Relaxed point defects in Ba2AlNbO6 (Pmc21)

Each is one defect in a periodic cell, named by the atoms that it adds and removes. Nearby atoms may have rearranged, and its site needn't be the most stable one. Unless it was free, the lattice is the bulk crystal's, which may come from another functional.

One interstitial F atom (Al8Ba16FNb8O48, charge -1), relaxed in r2SCAN:
81
Lattice="0 10.8091 0 10.7575 5.4045 0 0 5.4045 -10.7831" pbc="T T T"
O 0.889 8.586 -10.778
O 6.058 14.11 -10.752
Ba 8.101 10.428 -9.424
Ba 2.749 10.563 -9.444
Ba 2.76 15.991 -9.427
Ba 8.011 16.055 -9.372
O 0.074 6.213 -9.281
Al 0.317 7.943 -9.192
Al 5.675 7.86 -9.188
O 0.238 11.549 -9.17
O 5.507 11.584 -9.194
Al 0.344 13.289 -9.178
Al 5.717 13.323 -9.172
O 5.433 16.945 -9.165
O 4.404 8.691 -8.179
O 4.394 14.101 -8.179
O 7.084 8.268 -8.148
O 1.699 8.363 -8.13
O 1.705 13.835 -8.146
O 7.079 13.775 -8.109
O 9.794 14.094 -8.125
O 9.791 19.445 -8.143
O 8.196 11.451 -6.856
O 2.791 6.058 -6.812
Nb 3.144 7.915 -6.826
Nb 8.521 7.889 -6.798
O 2.806 11.492 -6.822
Nb 3.134 13.349 -6.828
Nb 8.531 13.315 -6.816
O 8.201 16.842 -6.745
Ba 0.241 5.06 -6.574
Ba 0.244 10.428 -6.569
Ba 5.602 10.498 -6.615
Ba 5.629 15.824 -6.544
O 4.695 7.638 -5.454
O 7.601 8.849 -5.533
O 2.273 8.883 -5.524
O 4.733 13.14 -5.485
O 2.245 14.275 -5.505
O 7.688 14.279 -5.487
O 10.109 13.02 -5.445
O 10.072 18.453 -5.387
Ba 7.957 11.02 -4.056
Ba 2.638 5.668 -3.993
O 5.061 10.136 -3.957
Ba 2.555 11.096 -4.03
Ba 8.004 16.513 -3.968
O 10.625 10.093 -3.857
O 5.237 4.678 -3.81
Al 4.965 8.399 -3.842
Al 10.436 8.364 -3.771
Al 5.064 13.74 -3.806
Al 10.387 13.654 -3.775
O 10.513 15.404 -3.779
O 0.965 7.516 -2.763
O 6.322 7.777 -2.82
O 3.641 7.887 -2.768
O 6.344 12.924 -2.827
O 9.078 12.997 -2.758
O 3.67 13.226 -2.823
O 0.968 2.179 -2.744
O 9.062 7.963 -2.705
O 8.087 15.316 -1.572
O 7.671 10.339 -1.548
Nb 2.316 2.895 -1.422
O 2.685 4.743 -1.439
Nb 2.19 8.305 -1.421
Nb 7.574 8.373 -1.413
O 2.493 10.173 -1.448
Nb 7.669 13.537 -1.435
Ba 5.097 11.115 -1.262
Ba 5.247 5.835 -1.183
Ba 10.433 11.027 -1.173
Ba 10.446 16.625 -1.18
O 7.825 6.756 -0.517
O 3.248 1.933 -0.157
O 3.128 7.366 -0.142
O 8.626 12.756 -0.05
O 6.111 3.096 -0.032
O 0.674 8.587 -0.022
F 9.138 8.889 -0.029

One interstitial F atom (Al8Ba16FNb8O48, charge +1), relaxed in r2SCAN:
81
Lattice="0 10.8091 0 10.7575 5.4045 0 0 5.4045 -10.7831" pbc="T T T"
O 6.21 8.772 -10.782
O 3.03 7.685 -10.521
O 4.284 17.809 -10.298
Ba 2.795 10.545 -9.392
Ba 8.12 10.519 -9.432
Ba 8.353 15.809 -9.437
Ba 2.655 15.857 -9.423
Al 5.662 7.931 -9.283
O 0.191 11.483 -9.262
O 0.232 6.096 -9.196
Al 0.396 7.828 -9.151
O 5.559 11.548 -9.174
Al 0.348 13.223 -9.194
Al 5.762 13.278 -9.153
F 6.017 16.964 -9.024
O 7.053 8.372 -8.158
O 9.837 14.005 -8.165
O 9.784 19.402 -8.213
O 1.716 8.409 -8.099
O 4.437 8.65 -8.133
O 1.723 13.677 -8.136
O 7.124 13.796 -8.113
O 4.44 14.066 -8.135
O 2.833 6.037 -6.877
Nb 8.481 7.875 -6.877
Nb 3.158 7.891 -6.828
O 2.843 11.433 -6.787
O 8.232 11.442 -6.825
Nb 3.163 13.295 -6.794
Nb 8.561 13.29 -6.8
O 8.191 16.818 -6.842
Ba 0.238 4.96 -6.593
Ba 0.288 10.433 -6.572
Ba 5.666 10.415 -6.582
Ba 5.666 15.745 -6.447
O 2.311 8.814 -5.469
O 7.677 8.84 -5.525
O 7.658 14.194 -5.461
O 2.281 14.287 -5.519
O 10.097 18.419 -5.476
O 4.735 7.542 -5.425
O 10.126 13.056 -5.435
O 4.662 13.018 -5.319
Ba 2.639 5.755 -4.1
Ba 8.044 11.094 -4.063
Ba 2.655 11.015 -4.019
Ba 8.086 16.445 -4.042
Al 10.41 8.317 -3.861
O 5.243 10.02 -3.881
O 10.53 10.058 -3.864
Al 5.09 8.277 -3.831
Al 10.45 13.743 -3.801
O 10.639 15.479 -3.827
O 5.133 4.6 -3.72
Al 5.013 13.671 -3.674
O 1.017 2.22 -2.845
O 6.393 7.525 -2.785
O 1.011 7.573 -2.797
O 9.092 13.246 -2.75
O 9.121 7.739 -2.75
O 3.715 7.893 -2.738
O 6.366 12.915 -2.721
O 3.727 13.096 -2.503
O 2.468 4.763 -1.574
Nb 2.194 2.943 -1.48
O 8.011 10.066 -1.479
O 8.042 15.57 -1.463
Nb 7.71 8.219 -1.443
Nb 2.257 8.301 -1.433
O 2.581 10.176 -1.377
Nb 7.635 13.708 -1.427
Ba 5.283 10.814 -1.345
Ba 10.505 11.235 -1.257
Ba 5.149 5.778 -1.189
Ba 10.539 16.559 -1.196
O 8.443 12.64 -0.162
O 0.739 3.048 -0.057
O 3.116 7.304 -0.147
O 8.594 7.357 -0.076
O 0.688 8.524 -0.045
O 6.112 8.512 -0.027

One interstitial F atom (Al8Ba16FNb8O48, charge +3), relaxed in r2SCAN:
81
Lattice="0 10.8091 0 10.7575 5.4045 0 0 5.4045 -10.7831" pbc="T T T"
O 3.577 7.637 -10.778
O 6.147 13.974 -10.777
O 5.42 9.002 -10.352
Ba 2.855 10.479 -9.356
Ba 8.201 10.515 -9.414
Ba 2.707 15.895 -9.38
Ba 8.259 15.877 -9.406
O 0.135 11.482 -9.299
O 5.597 11.561 -9.168
Al 0.349 13.223 -9.214
O 0.208 6.002 -9.116
Al 0.412 7.727 -9.094
Al 5.781 13.295 -9.133
F 5.481 17.147 -9.057
Al 5.639 8.057 -8.826
O 1.724 13.708 -8.178
O 9.84 13.99 -8.211
O 4.425 14.082 -8.172
O 9.792 19.371 -8.197
O 1.758 8.318 -8.094
O 7.127 8.437 -8.111
O 7.122 13.829 -8.074
O 4.383 8.724 -7.841
O 8.177 16.829 -6.859
O 2.831 5.99 -6.813
Nb 8.564 7.858 -6.798
O 2.827 11.415 -6.786
O 8.234 11.435 -6.819
Nb 3.138 13.283 -6.832
Nb 8.588 13.282 -6.797
Nb 3.076 7.847 -6.652
Ba 0.273 4.96 -6.582
Ba 0.261 10.426 -6.623
Ba 5.668 10.602 -6.505
Ba 5.655 15.673 -6.414
O 7.631 8.746 -5.479
O 10.164 12.994 -5.485
O 4.729 13.056 -5.459
O 2.276 14.221 -5.511
O 10.111 18.417 -5.453
O 7.748 14.225 -5.444
O 4.629 7.525 -5.308
O 2.074 8.675 -5.341
Ba 8.13 10.914 -4.087
Ba 8.049 16.529 -4.063
Ba 2.676 5.676 -4.048
Ba 2.599 10.953 -4.034
Al 10.607 13.708 -3.905
O 5.143 4.579 -3.76
Al 5.094 8.307 -3.774
Al 10.459 8.294 -3.824
O 5.255 10.046 -3.846
O 10.608 10.025 -3.824
Al 5.002 13.653 -3.793
O 10.604 15.45 -3.828
O 6.385 12.898 -2.88
O 1.025 2.14 -2.834
O 1.076 7.546 -2.795
O 6.417 7.573 -2.751
O 9.269 13.094 -2.785
O 9.131 7.767 -2.746
O 3.707 13.007 -2.714
O 3.747 7.952 -2.646
Nb 7.774 13.627 -1.772
O 2.455 4.655 -1.562
Nb 2.271 2.836 -1.533
O 7.836 15.478 -1.477
Nb 7.739 8.244 -1.411
Nb 2.237 8.315 -1.403
O 8.079 10.09 -1.434
Ba 5.276 10.839 -1.359
O 2.557 10.208 -1.314
Ba 5.115 5.886 -1.188
Ba 10.602 11.16 -1.239
Ba 10.528 16.511 -1.207
O 4.892 13.466 -0.515
O 7.876 12.712 -0.205
O 3.009 7.241 -0.128
O 8.624 7.322 -0.087
O 0.597 8.518 -0.081
O 0.993 2.716 -0.015

One interstitial F atom (Al8Ba16FNb8O48, atomic moments summing to 0.9 μB), relaxed in r2SCAN:
81
Lattice="0 10.8091 0 10.7575 5.4045 0 0 5.4045 -10.7831" pbc="T T T"
O 3.337 12.728 -10.763
O 0.747 13.733 -10.775
O 0.831 8.709 -10.689
O 4.132 8.872 -10.552
Ba 2.521 10.636 -9.357
Ba 8.39 10.715 -9.437
Ba 2.714 15.675 -9.428
Ba 8.155 15.77 -9.405
Al 5.493 9.146 -9.298
F 5.455 16.29 -9.314
O 0.254 6.116 -9.187
Al 0.414 7.861 -9.156
O 5.563 11.03 -9.214
Al 5.719 12.832 -9.182
Al 0.245 13.171 -9.145
O 10.696 16.864 -9.134
O 6.96 8.735 -8.188
O 7.159 13.205 -8.212
O 9.787 13.977 -8.177
O 9.742 19.489 -8.227
O 1.681 13.521 -8.099
O 4.468 13.644 -8.146
O 1.681 8.403 -8.032
O 4.335 8.925 -7.912
O 7.957 17 -6.975
O 2.899 6.056 -6.922
Nb 8.327 8.021 -6.938
Nb 3.136 13.164 -6.761
Nb 8.613 13.182 -6.809
Nb 3.125 7.938 -6.738
O 8.367 11.293 -6.65
Ba 0.292 4.943 -6.591
O 2.742 11.339 -6.603
Ba 5.52 15.808 -6.567
Ba 0.18 10.416 -6.515
Ba 5.656 10.501 -6.332
O 7.7 14.359 -5.725
O 2.343 14.3 -5.55
O 7.536 8.781 -5.461
O 10.027 18.47 -5.5
O 4.703 7.608 -5.384
O 10.144 13.077 -5.44
O 2.193 8.731 -5.349
O 4.702 12.949 -5.343
Ba 2.569 5.656 -4.056
Ba 8.056 16.534 -4.112
O 5.27 4.651 -3.939
Al 10.417 8.334 -3.864
O 10.522 10.077 -3.908
Ba 8.047 10.938 -3.933
Ba 2.648 10.978 -3.894
Al 5.089 13.74 -3.786
Al 10.553 13.712 -3.803
O 10.677 15.464 -3.799
Al 5.075 8.222 -3.732
O 5.165 9.979 -3.676
O 1.051 2.365 -2.789
O 1.02 7.477 -2.769
O 6.439 7.453 -2.821
O 9.106 7.795 -2.785
O 6.436 13.015 -2.789
O 9.15 13.191 -2.815
O 3.747 7.593 -2.707
O 3.793 13.349 -2.626
O 2.391 4.915 -1.491
Nb 7.79 13.724 -1.513
O 8.205 15.573 -1.474
Nb 2.301 2.955 -1.369
Nb 2.352 8.067 -1.37
Nb 7.676 8.159 -1.396
O 2.71 9.868 -1.445
O 7.804 10.028 -1.362
Ba 5.088 5.618 -1.321
Ba 10.723 16.618 -1.252
Ba 10.502 11.078 -1.22
Ba 5.106 11.353 -1.144
O 2.584 12.172 -0.434
O 8.465 12.611 -0.208
O 6.305 3.356 -0.094
O 8.849 7.484 -0.124
O 6.173 7.962 -0.039

One interstitial F atom (Al8Ba16FNb8O48, charge +2, atomic moments summing to 0.9 μB), relaxed in r2SCAN:
81
Lattice="0 10.8091 0 10.7575 5.4045 0 0 5.4045 -10.7831" pbc="T T T"
O 6.121 8.721 -10.778
O 3.166 7.868 -10.553
O 4.359 18.038 -10.464
Ba 8.179 10.531 -9.415
Ba 2.796 10.583 -9.369
Ba 2.699 15.803 -9.407
Ba 8.327 15.817 -9.413
O 0.181 11.484 -9.268
O 0.274 6.055 -9.199
Al 5.731 7.979 -9.188
O 5.562 11.531 -9.175
Al 0.346 13.223 -9.187
Al 0.405 7.788 -9.144
Al 5.769 13.261 -9.142
F 5.908 16.996 -8.984
O 9.84 13.975 -8.183
O 9.795 19.397 -8.199
O 1.737 8.384 -8.126
O 7.096 8.424 -8.141
O 4.446 8.642 -8.119
O 1.734 13.685 -8.145
O 7.126 13.782 -8.099
O 4.443 14.049 -8.122
O 2.852 6.025 -6.894
Nb 3.164 7.878 -6.821
Nb 8.513 7.869 -6.837
O 2.825 11.432 -6.772
O 8.243 11.43 -6.814
Nb 3.158 13.293 -6.774
Nb 8.567 13.278 -6.793
O 8.186 16.822 -6.838
Ba 0.255 4.964 -6.591
Ba 0.283 10.4 -6.58
Ba 5.674 10.433 -6.578
Ba 5.662 15.72 -6.422
O 2.285 8.782 -5.472
O 7.652 8.799 -5.492
O 7.666 14.182 -5.451
O 2.274 14.298 -5.511
O 10.104 18.446 -5.489
O 4.721 7.533 -5.414
O 10.141 13.06 -5.445
O 4.654 13.012 -5.312
Ba 2.64 5.786 -4.108
Ba 8.043 11.059 -4.069
Ba 2.653 10.992 -4.026
Ba 8.058 16.445 -4.036
Al 10.387 8.331 -3.867
O 5.257 10.018 -3.886
Al 5.1 8.275 -3.833
O 10.516 10.066 -3.848
Al 10.459 13.75 -3.819
O 10.625 15.488 -3.83
O 5.137 4.59 -3.703
Al 4.998 13.665 -3.667
O 1.005 2.212 -2.896
O 6.39 7.531 -2.77
O 1.006 7.588 -2.798
O 9.116 7.73 -2.755
O 9.09 13.252 -2.758
O 3.712 7.942 -2.732
O 6.347 12.888 -2.719
O 3.707 13.091 -2.499
O 2.389 4.778 -1.622
Nb 2.147 2.962 -1.549
O 8.011 10.062 -1.468
Nb 7.648 13.679 -1.477
O 7.978 4.739 -1.428
Nb 7.721 8.213 -1.433
Nb 2.245 8.318 -1.43
Ba 5.282 10.744 -1.394
O 2.571 10.202 -1.347
Ba 10.49 11.257 -1.254
Ba 5.139 5.79 -1.185
Ba 10.535 16.536 -1.214
O 3.109 7.314 -0.155
O 8.396 12.641 -0.16
O 0.791 2.938 -0.076
O 8.623 7.352 -0.08
O 0.678 8.523 -0.046
O 6.119 8.504 -0.011
